Relaxed point defects in Ba2HfTaO6 (Fm-3m)

Each is one defect in a periodic cell, named by the atoms that it adds and removes. Nearby atoms may have rearranged, and its site needn't be the most stable one. Unless it was free, the lattice is the bulk crystal's, which may come from another functional.

One O vacancy (Ba12Hf6O35Ta6), relaxed in r2SCAN:
59
Lattice="8.2663 4.1332 -4.1332 4.1332 -8.2663 -4.1332 -8.2663 4.1332 -4.1332" pbc="T T T"
O 4.143 -0.001 -10.305
Ba 2.065 2.072 -10.329
O -0.021 -2.111 -8.266
O 8.269 -2.103 -8.265
O 4.131 -2.03 -8.265
O -2.103 0.009 -8.264
Hf -0.003 -0.001 -8.267
O 2.101 -0.005 -8.27
Ta 4.132 -0.003 -8.264
O 6.161 0 -8.257
Hf 8.265 -0.001 -8.266
O 4.131 2.034 -8.264
O -0.002 2.102 -8.266
Ta -0.001 4.131 -8.263
O 2.028 4.124 -8.267
Hf 4.132 4.132 -8.265
O 0.01 6.171 -8.266
O -0.023 -4.134 -6.244
O 4.136 -4.132 -6.163
O 8.272 -4.133 -6.234
Ba -2.07 -2.065 -6.196
Ba 2.065 -2.07 -6.2
Ba 6.199 -2.069 -6.202
O -4.135 0.001 -6.233
O -0.002 0 -6.161
O 4.131 -0.001 -6.235
O 8.264 -0.003 -6.167
Ba -2.068 2.067 -6.196
Ba 2.066 2.069 -6.197
Ba 6.198 2.063 -6.205
O -4.154 4.133 -6.156
O -0.002 4.132 -6.236
O 4.136 4.132 -6.163
Ba -2.068 6.193 -6.193
Ba 2.064 6.197 -6.197
O 4.148 -6.173 -4.132
O 2.103 -4.15 -4.15
Ta 4.133 -4.133 -4.135
O 4.131 -2.105 -4.133
O -0.002 -2.033 -4.134
O -2.03 0.017 -4.116
Ta 0 0.002 -4.134
O 2.03 -0.002 -4.142
Hf 4.131 0.001 -4.132
O 6.234 0.004 -4.128
O 0.002 2.03 -4.134
O -4.157 2.111 -4.132
O 4.139 2.101 -4.133
Ta -4.145 4.133 -4.133
O -2.097 4.133 -4.133
Hf 0.004 4.133 -4.133
O 2.107 4.133 -4.133
Ta 4.126 4.133 -4.133
O 6.175 4.133 -4.133
Hf 8.248 4.132 -4.132
Ba 2.063 -2.07 -2.069
O 0.014 -0.001 -2.093
Ba -2.068 2.072 -2.072
Ba 2.063 2.068 -2.068
